Relaxed crystal structures

ZrSe (P-6m2), relaxed in r2SCAN:
{"group": "P-6m2", "cell": {"a": 3.579, "c": 3.628}, "sites": [["Zr", "1a", 0, 0, 0], ["Se", "1d", "1/3", "2/3", 0.5]]}

ZrSe (Fm-3m), relaxed in r2SCAN:
{"group": "Fm-3m", "cell": {"a": 5.473}, "sites": [["Zr", "4a", 0, 0, 0], ["Se", "4b", 0.5, 0.5, 0.5]]}

KZrSe2 (R-3m), relaxed in r2SCAN:
{"group": "R-3m", "cell": {"a": 3.902, "c": 23.211}, "sites": [["Zr", "3a", 0, 0, 0], ["K", "3b", 0, 0, 0.5], ["Se", "6c", 0, 0, 0.2652]]}

KZr3Se4 (P-6m2), relaxed in r2SCAN:
{"group": "P-6m2", "cell": {"a": 3.68, "c": 15.269}, "sites": [["Zr", "1a", 0, 0, 0], ["Zr", "2g", 0, 0, 0.2349], ["Se", "2h", "1/3", "2/3", 0.1162], ["Se", "2h", "1/3", "2/3", 0.3446], ["K", "1f", "2/3", "1/3", 0.5]]}

KZr4Se5 (P63/mmc), relaxed in r2SCAN:
{"group": "P6_3/mmc", "cell": {"a": 3.657, "c": 37.813}, "sites": [["K", "2a", 0, 0, 0], ["Se", "2c", "1/3", "2/3", 0.25], ["Se", "4f", "1/3", "2/3", 0.0629], ["Se", "4f", "1/3", "2/3", 0.1556], ["Zr", "4f", "1/3", "2/3", 0.6074], ["Zr", "4f", "1/3", "2/3", 0.7025]]}

NaZr4Se5 (R3m), relaxed in r2SCAN:
{"group": "R3m", "cell": {"a": 3.637, "c": 54.769}, "sites": [["Zr", "3a", 0, 0, 0.6974], ["Zr", "3a", 0, 0, 0.7632], ["Zr", "3a", 0, 0, 0.8291], ["Zr", "3a", 0, 0, 0.8948], ["Se", "3a", 0, 0, -0.0003], ["Se", "3a", 0, 0, 0.064], ["Se", "3a", 0, 0, 0.1295], ["Se", "3a", 0, 0, 0.1949], ["Se", "3a", 0, 0, 0.2591], ["Na", "3a", 0, 0, 0.6291]]}

NaZr4Se5 (P63/mmc), relaxed in r2SCAN:
{"group": "P6_3/mmc", "cell": {"a": 3.635, "c": 36.599}, "sites": [["Na", "2a", 0, 0, 0], ["Se", "2c", "1/3", "2/3", 0.25], ["Se", "4f", "1/3", "2/3", 0.0557], ["Se", "4f", "1/3", "2/3", 0.1521], ["Zr", "4e", 0, 0, 0.1022], ["Zr", "4e", 0, 0, 0.2007]]}

LiZr4Se5 (R3m), relaxed in r2SCAN:
{"group": "R3m", "cell": {"a": 3.618, "c": 53.007}, "sites": [["Zr", "3a", 0, 0, 0.6991], ["Zr", "3a", 0, 0, 0.7674], ["Zr", "3a", 0, 0, 0.8356], ["Zr", "3a", 0, 0, 0.9038], ["Se", "3a", 0, 0, 0.0002], ["Se", "3a", 0, 0, 0.067], ["Se", "3a", 0, 0, 0.1348], ["Se", "3a", 0, 0, 0.2027], ["Se", "3a", 0, 0, 0.2695], ["Li", "3a", 0, 0, 0.6349]]}
